Relaxed structures from a DFT study of Be on In's site at the P core of the 90° Shockley partial in InP (F-43m)

They can include metastable forms and reference structures, such as a clean host or a free molecule. Learned potentials proposed many of the starting structures, and made any amorphous part.

The host alone in the dipole's cell (288 In and 288 P atoms), relaxed in r2SCAN:
576
Lattice="20.4103 -20.5032 0.021 22.9027 20.5032 -0.0398 0 0 16.707" pbc="T T T"
P 11.417 -10.666 0.022
P 21.137 -7.262 0.002
P 28.302 -7.267 0.001
In 8.951 -6.364 0.016
In 23.546 -6.399 0
In 30.701 -6.434 0.023
P 30.781 -3.866 0.009
P 37.691 -3.931 -0.001
P 8.851 -3.81 0.014
P 23.695 -3.838 -0.005
In 3.963 -2.978 0.006
In 18.931 -2.985 -0.004
P 19.366 -0.452 -0.009
In 1.106 0.427 0.002
In 8.184 0.406 0.034
P 36.876 2.936 -0.007
P 22.073 2.99 -0.011
In 17.377 3.9 -0.006
In 24.489 3.866 -0.013
P 17.442 6.443 0.004
P 24.6 6.421 -0.006
P 31.884 6.362 0.039
In 19.832 7.282 -0.005
In 27.02 7.268 0
In 34.307 7.255 -0.007
P 12.647 9.789 -0.015
P 19.842 9.833 0.003
P 27.054 9.828 -0.006
In 15.04 10.623 0.031
In 22.236 10.694 -0.01
In 29.473 10.687 0.007
P 29.44 13.249 -0.015
P 22.182 13.251 -0.015
In 17.39 14.024 -0.004
In 24.587 14.106 -0.021
In 19.637 17.493 -0.032
P 3.53 -0.44 0.066
In 31.867 3.783 0.113
P 15.005 13.173 0.088
In 14.546 0.593 0.195
In 33.183 -3.089 0.288
P 33.931 -0.617 0.902
In 12.055 0.595 1.462
P 36.004 -0.629 1.742
P 12.754 -3.717 1.927
In 12.673 -6.295 2.029
P 30.052 -0.498 2.006
In 25.389 0.446 1.99
In 40.845 0.448 2.039
P 11.425 3.038 2.012
In 6.754 3.895 2.031
In 13.787 3.941 2.046
In 9.064 7.279 2.029
In 23.223 17.511 2.049
P 22.838 20.057 2.046
P 17.622 -17.506 2.089
In 20.034 -16.648 2.094
P 19.911 -14.094 2.092
P 27.081 -14.061 2.066
In 15.03 -13.264 2.098
In 22.319 -13.241 2.09
P 15.036 -10.685 2.093
P 22.285 -10.684 2.087
P 29.447 -10.682 2.076
In 31.857 -9.902 2.087
In 10.216 -9.76 2.116
In 17.464 -9.823 2.094
In 24.684 -9.822 2.088
P 31.843 -7.363 2.092
P 17.518 -7.257 2.099
P 24.72 -7.266 2.086
P 10.232 -7.174 2.102
In 19.944 -6.404 2.092
In 27.12 -6.423 2.085
P 27.227 -3.864 2.076
P 5.221 -3.815 2.106
P 20.1 -3.843 2.096
In 36.513 -3.143 2.102
In 22.524 -2.967 2.079
In 29.623 -3.04 2.094
In 7.646 -2.913 2.14
In 15.281 -2.927 2.058
P 15.908 -0.441 2.116
P 22.95 -0.427 2.057
In 4.781 0.431 2.131
In 18.281 0.425 2.107
P 4.39 2.977 2.07
P 18.508 2.982 2.082
P 25.71 2.994 2.062
In 35.544 3.723 2.08
In 28.164 3.826 2.072
In 20.9 3.854 2.082
P 35.507 6.319 2.069
P 21.006 6.411 2.085
P 28.244 6.394 2.082
P 13.84 6.475 2.081
In 30.677 7.242 2.132
In 16.245 7.261 2.093
In 23.405 7.281 2.084
P 16.245 9.807 2.115
P 23.437 9.84 2.082
P 30.706 9.823 2.096
In 18.635 10.661 2.093
In 25.847 10.7 2.081
P 18.584 13.214 2.094
P 25.812 13.261 2.071
In 20.97 14.085 2.076
In 28.228 14.129 2.076
P 20.836 16.642 2.057
In 34.224 -6.543 2.222
P 7.235 -0.376 2.252
P 33.034 2.885 2.251
P 34.165 -4.003 2.409
In 32.353 0.417 2.652
P 12.32 -0.418 3.854
In 28.831 0.429 4.038
In 37.083 0.427 3.992
In 11.645 -2.883 4.087
P 26.448 -0.439 4.13
P 39.562 -0.438 4.056
P 14.923 2.972 4.119
P 36.848 2.971 4.149
P 7.874 3.105 4.141
In 39.288 3.84 4.13
In 10.265 3.938 4.111
P 10.255 6.48 4.119
P 24.436 16.649 4.142
In 19.636 17.526 4.133
P 21.226 -17.519 4.18
In 23.627 -16.661 4.183
P 16.275 -14.104 4.18
P 23.505 -14.107 4.179
In 25.9 -13.252 4.172
In 18.697 -13.246 4.179
P 11.421 -10.678 4.195
P 18.676 -10.687 4.177
P 25.853 -10.7 4.174
In 28.25 -9.874 4.169
In 13.835 -9.765 4.172
In 21.09 -9.831 4.176
P 21.14 -7.272 4.174
P 28.248 -7.332 4.174
P 13.861 -7.181 4.151
In 30.66 -6.595 4.187
In 16.312 -6.364 4.182
In 23.544 -6.403 4.171
In 9.031 -6.234 4.194
P 30.641 -4.071 4.166
P 37.702 -3.905 4.204
P 16.433 -3.801 4.189
P 23.687 -3.846 4.166
P 9.066 -3.629 4.199
In 3.937 -2.989 4.184
In 18.9 -2.964 4.178
In 26.091 -2.986 4.161
P 3.535 -0.447 4.174
P 19.365 -0.433 4.234
In 1.132 0.434 4.151
In 14.717 0.4 4.192
In 21.794 0.437 4.176
P 29.358 2.948 4.183
P 22.089 2.988 4.165
In 17.311 3.83 4.162
In 24.505 3.858 4.154
P 17.408 6.389 4.18
P 24.617 6.42 4.164
P 31.88 6.353 4.243
In 19.803 7.249 4.172
In 34.31 7.239 4.164
In 12.652 7.286 4.168
In 27.035 7.283 4.166
P 12.64 9.826 4.174
P 19.828 9.805 4.177
P 27.081 9.851 4.165
In 15.049 10.612 4.211
In 22.222 10.677 4.171
In 29.502 10.735 4.175
P 22.174 13.235 4.163
P 29.509 13.316 4.159
In 17.392 14.042 4.188
In 24.576 14.094 4.157
In 31.85 3.774 4.333
P 15.025 13.152 4.264
In 8.359 0.587 4.381
In 32.927 -3.126 4.489
P 32.254 -0.636 5.128
In 10.844 0.587 5.651
P 30.175 -0.632 5.949
P 36.121 -0.502 6.137
In 40.817 0.433 6.147
In 29.583 -3.127 6.239
In 25.361 0.461 6.246
P 11.431 3.037 6.175
In 20.89 3.84 6.249
In 13.821 3.855 6.222
In 28.13 3.857 6.245
P 13.834 6.413 6.238
In 9.065 7.274 6.22
P 25.802 13.243 6.243
In 20.971 14.093 6.248
In 28.217 14.106 6.24
P 20.832 16.653 6.225
In 23.221 17.523 6.227
P 22.847 20.073 6.193
P 17.598 -17.517 6.262
In 20.018 -16.661 6.267
P 19.901 -14.104 6.27
P 27.08 -14.067 6.274
In 22.31 -13.251 6.268
In 15.072 -13.22 6.268
P 15.053 -10.654 6.256
P 22.276 -10.692 6.267
P 29.448 -10.682 6.26
In 31.852 -9.88 6.288
In 10.218 -9.764 6.281
In 17.48 -9.813 6.264
In 24.675 -9.831 6.259
P 17.53 -7.254 6.256
P 24.706 -7.276 6.263
P 31.843 -7.339 6.299
P 10.232 -7.178 6.278
In 27.108 -6.451 6.265
In 19.954 -6.403 6.261
In 12.672 -6.298 6.263
P 27.191 -3.897 6.261
P 5.201 -3.844 6.263
P 20.107 -3.848 6.255
P 12.742 -3.714 6.269
In 36.505 -3.051 6.276
In 22.529 -2.976 6.257
In 7.613 -2.92 6.264
In 15.249 -2.911 6.3
P 6.99 -0.433 6.314
P 22.956 -0.438 6.262
In 4.622 0.424 6.297
In 18.122 0.431 6.308
P 4.38 2.982 6.257
P 18.485 2.977 6.255
P 25.691 3.005 6.254
In 35.637 3.846 6.279
In 6.755 3.886 6.257
P 21 6.401 6.258
P 28.234 6.416 6.263
P 35.556 6.406 6.254
In 16.229 7.243 6.27
In 23.403 7.267 6.251
In 30.664 7.269 6.307
P 16.241 9.793 6.297
P 23.434 9.828 6.256
P 30.702 9.842 6.27
In 18.633 10.646 6.265
In 25.845 10.684 6.252
P 18.592 13.198 6.266
In 34.235 -6.532 6.368
P 15.661 -0.375 6.416
P 33.218 2.941 6.432
P 34.189 -3.988 6.486
In 33.843 0.465 6.823
P 10.573 -0.435 8.028
In 29.13 0.436 8.191
In 37.358 0.404 8.169
In 25.893 -13.203 8.346
P 25.871 -10.653 8.349
In 28.276 -9.822 8.346
P 13.895 -7.228 8.328
In 16.335 -6.394 8.35
P 16.486 -3.841 8.345
P 23.695 -3.838 8.349
In 18.931 -2.985 8.35
In 26.102 -2.96 8.343
In 11.27 -2.903 8.259
P 19.366 -0.452 8.344
P 39.744 -0.454 8.28
P 26.645 -0.432 8.26
In 21.769 0.441 8.329
P 36.876 2.936 8.346
P 7.931 2.981 8.322
P 22.073 2.99 8.342
P 29.392 2.977 8.311
P 15.002 3.106 8.334
In 10.292 3.892 8.275
In 17.377 3.9 8.348
In 24.489 3.866 8.34
In 39.291 3.854 8.324
P 10.253 6.44 8.301
P 24.6 6.421 8.347
In 12.655 7.246 8.325
In 19.832 7.282 8.349
In 34.307 7.255 8.347
P 12.647 9.789 8.339
P 27.054 9.828 8.348
In 22.236 10.694 8.344
P 29.44 13.249 8.339
P 22.182 13.251 8.338
In 17.39 14.024 8.35
In 24.587 14.106 8.332
P 24.453 16.662 8.315
In 19.637 17.493 8.322
P 21.215 -17.521 8.357
In 23.614 -16.659 8.361
P 16.279 -14.091 8.361
P 23.509 -14.099 8.357
In 18.7 -13.237 8.36
P 11.417 -10.666 8.376
P 18.674 -10.676 8.357
In 13.843 -9.798 8.352
In 21.09 -9.823 8.355
P 21.137 -7.262 8.356
P 28.302 -7.267 8.354
In 8.951 -6.364 8.369
In 23.546 -6.399 8.353
In 30.701 -6.434 8.376
P 30.781 -3.866 8.363
P 37.691 -3.931 8.353
P 8.851 -3.81 8.368
In 3.963 -2.978 8.359
P 3.53 -0.441 8.419
In 1.106 0.427 8.356
In 8.183 0.406 8.387
P 17.442 6.443 8.357
P 31.884 6.362 8.392
In 27.02 7.268 8.353
P 19.842 9.833 8.357
In 15.04 10.623 8.385
In 29.473 10.687 8.361
P 15.005 13.173 8.441
In 14.545 0.593 8.548
In 31.867 3.783 8.467
In 33.183 -3.089 8.642
P 33.931 -0.617 9.256
In 12.055 0.595 9.815
P 36.004 -0.629 10.096
P 12.754 -3.717 10.281
In 25.389 0.446 10.344
P 17.622 -17.506 10.442
In 20.034 -16.648 10.447
P 19.911 -14.094 10.446
P 27.081 -14.061 10.419
In 22.319 -13.241 10.444
P 15.036 -10.685 10.446
P 22.285 -10.684 10.441
P 29.447 -10.681 10.43
In 31.857 -9.902 10.441
In 17.464 -9.823 10.448
In 24.684 -9.822 10.441
P 31.843 -7.363 10.446
P 24.72 -7.266 10.439
In 19.944 -6.404 10.445
In 27.12 -6.423 10.438
In 12.673 -6.295 10.383
P 27.227 -3.864 10.429
P 20.1 -3.843 10.45
In 22.524 -2.967 10.433
In 29.622 -3.04 10.447
In 15.281 -2.927 10.411
P 30.052 -0.498 10.359
P 22.95 -0.427 10.411
In 40.845 0.448 10.393
P 4.39 2.977 10.423
P 11.425 3.038 10.365
P 18.508 2.982 10.436
P 25.71 2.994 10.416
In 35.544 3.723 10.433
In 28.164 3.826 10.426
In 6.754 3.895 10.384
In 13.787 3.94 10.399
In 20.9 3.854 10.436
P 35.507 6.319 10.422
P 21.006 6.411 10.439
P 28.244 6.394 10.435
P 13.84 6.475 10.434
In 9.064 7.279 10.382
In 16.245 7.261 10.446
In 23.405 7.281 10.438
P 23.437 9.84 10.436
P 30.706 9.823 10.449
In 18.635 10.661 10.447
In 25.847 10.7 10.435
P 18.584 13.214 10.448
P 25.812 13.261 10.425
In 20.97 14.085 10.429
In 28.228 14.129 10.43
P 20.836 16.642 10.411
In 23.223 17.511 10.402
P 22.838 20.057 10.399
In 15.03 -13.264 10.451
In 10.216 -9.76 10.469
P 17.518 -7.257 10.452
P 10.232 -7.174 10.456
P 5.221 -3.815 10.459
In 36.513 -3.143 10.456
In 7.646 -2.913 10.494
P 15.908 -0.44 10.47
In 4.781 0.431 10.484
In 18.28 0.425 10.46
In 30.677 7.242 10.485
P 16.245 9.807 10.469
In 34.224 -6.543 10.576
P 7.235 -0.375 10.606
P 33.033 2.885 10.604
P 34.165 -4.003 10.763
In 32.353 0.416 11.005
P 12.32 -0.418 12.207
In 37.083 0.427 12.345
In 11.645 -2.883 12.441
P 39.561 -0.438 12.41
In 28.831 0.429 12.391
P 21.226 -17.519 12.534
In 23.627 -16.661 12.536
P 16.275 -14.104 12.533
P 23.505 -14.107 12.532
In 25.9 -13.252 12.525
In 18.697 -13.246 12.532
P 11.421 -10.678 12.548
P 18.676 -10.687 12.531
P 25.853 -10.7 12.527
In 28.25 -9.874 12.522
In 13.835 -9.765 12.525
In 21.09 -9.831 12.529
P 21.14 -7.272 12.528
P 28.248 -7.332 12.528
P 13.861 -7.181 12.504
In 30.66 -6.595 12.54
In 16.312 -6.364 12.536
In 23.544 -6.403 12.525
In 9.031 -6.234 12.547
P 30.641 -4.071 12.52
P 16.433 -3.801 12.543
P 23.687 -3.846 12.52
In 3.937 -2.989 12.538
In 18.9 -2.964 12.531
In 26.091 -2.986 12.515
P 3.535 -0.447 12.528
P 26.448 -0.439 12.483
In 1.132 0.434 12.504
In 14.717 0.4 12.546
In 21.794 0.437 12.53
P 29.358 2.948 12.537
P 14.923 2.973 12.473
P 22.089 2.988 12.518
P 36.848 2.971 12.503
P 7.874 3.105 12.495
In 17.312 3.83 12.516
In 39.288 3.84 12.484
In 10.265 3.937 12.464
In 24.505 3.858 12.508
P 17.408 6.389 12.533
P 24.617 6.42 12.518
P 10.255 6.48 12.472
In 19.803 7.249 12.526
In 34.31 7.239 12.517
In 12.652 7.286 12.522
In 27.035 7.283 12.52
P 12.64 9.826 12.527
P 19.828 9.805 12.53
P 27.081 9.851 12.518
In 22.222 10.677 12.524
In 29.502 10.735 12.528
P 22.174 13.235 12.517
P 29.509 13.316 12.512
In 17.392 14.042 12.542
In 24.576 14.094 12.511
P 24.436 16.649 12.495
In 19.636 17.526 12.487
P 37.702 -3.905 12.558
P 9.066 -3.629 12.552
P 19.365 -0.433 12.588
P 31.88 6.353 12.597
In 15.049 10.612 12.565
P 15.025 13.152 12.618
In 8.358 0.587 12.734
In 31.85 3.774 12.686
In 32.927 -3.126 12.842
P 32.254 -0.636 13.482
In 10.844 0.587 14.004
P 30.175 -0.632 14.302
P 36.12 -0.502 14.49
In 40.817 0.433 14.5
P 11.431 3.037 14.528
P 22.846 20.073 14.547
P 17.598 -17.517 14.615
In 20.017 -16.661 14.62
P 19.901 -14.104 14.623
P 27.08 -14.067 14.627
In 22.31 -13.251 14.622
In 15.072 -13.22 14.622
P 15.053 -10.654 14.61
P 22.276 -10.692 14.621
P 29.448 -10.682 14.614
In 31.852 -9.88 14.642
In 10.218 -9.764 14.635
In 17.48 -9.813 14.617
In 24.675 -9.831 14.613
P 17.53 -7.254 14.61
P 24.706 -7.276 14.616
P 10.232 -7.178 14.632
In 27.108 -6.451 14.618
In 19.954 -6.403 14.615
In 12.672 -6.298 14.617
P 27.191 -3.897 14.615
P 5.201 -3.844 14.616
P 20.107 -3.848 14.608
P 12.742 -3.714 14.622
In 29.583 -3.127 14.592
In 36.505 -3.051 14.63
In 22.529 -2.976 14.611
In 7.612 -2.92 14.618
P 22.956 -0.438 14.616
In 25.361 0.461 14.6
P 4.38 2.982 14.611
P 18.485 2.977 14.608
P 25.691 3.005 14.607
In 20.89 3.84 14.602
In 35.637 3.846 14.632
In 6.755 3.886 14.61
In 13.821 3.856 14.576
In 28.13 3.857 14.598
P 13.834 6.413 14.592
P 21 6.401 14.612
P 28.234 6.416 14.616
P 35.556 6.406 14.608
In 16.229 7.243 14.623
In 9.065 7.274 14.574
In 23.403 7.267 14.605
P 23.434 9.828 14.609
P 30.702 9.842 14.624
In 18.633 10.646 14.619
In 25.845 10.684 14.606
P 18.592 13.198 14.62
P 25.802 13.243 14.597
In 20.971 14.093 14.602
In 28.217 14.106 14.594
P 20.832 16.653 14.579
In 23.221 17.523 14.58
P 31.843 -7.339 14.653
In 34.235 -6.532 14.721
In 15.249 -2.911 14.653
P 6.99 -0.433 14.668
In 4.622 0.424 14.651
In 18.122 0.431 14.661
In 30.664 7.269 14.661
P 16.241 9.793 14.65
P 34.189 -3.988 14.839
P 15.661 -0.375 14.77
P 33.218 2.941 14.786
In 33.843 0.465 15.177
P 10.573 -0.435 16.382
In 29.13 0.436 16.545
In 37.358 0.404 16.523
In 11.27 -2.902 16.613
P 39.744 -0.454 16.633
P 26.645 -0.432 16.614
In 10.292 3.892 16.628
P 21.215 -17.521 16.71
In 23.614 -16.659 16.715
P 16.279 -14.091 16.715
P 23.509 -14.099 16.71
In 18.7 -13.237 16.714
In 25.893 -13.203 16.7
P 18.674 -10.676 16.711
P 25.871 -10.653 16.703
In 13.843 -9.798 16.706
In 21.09 -9.823 16.709
In 28.276 -9.822 16.699
P 13.895 -7.228 16.681
In 16.335 -6.394 16.703
P 16.486 -3.841 16.698
In 26.102 -2.96 16.696
In 21.769 0.441 16.683
P 7.931 2.981 16.676
P 29.392 2.977 16.665
P 15.002 3.106 16.688
In 39.291 3.854 16.678
P 10.253 6.44 16.654
In 12.655 7.246 16.679
P 24.453 16.662 16.668
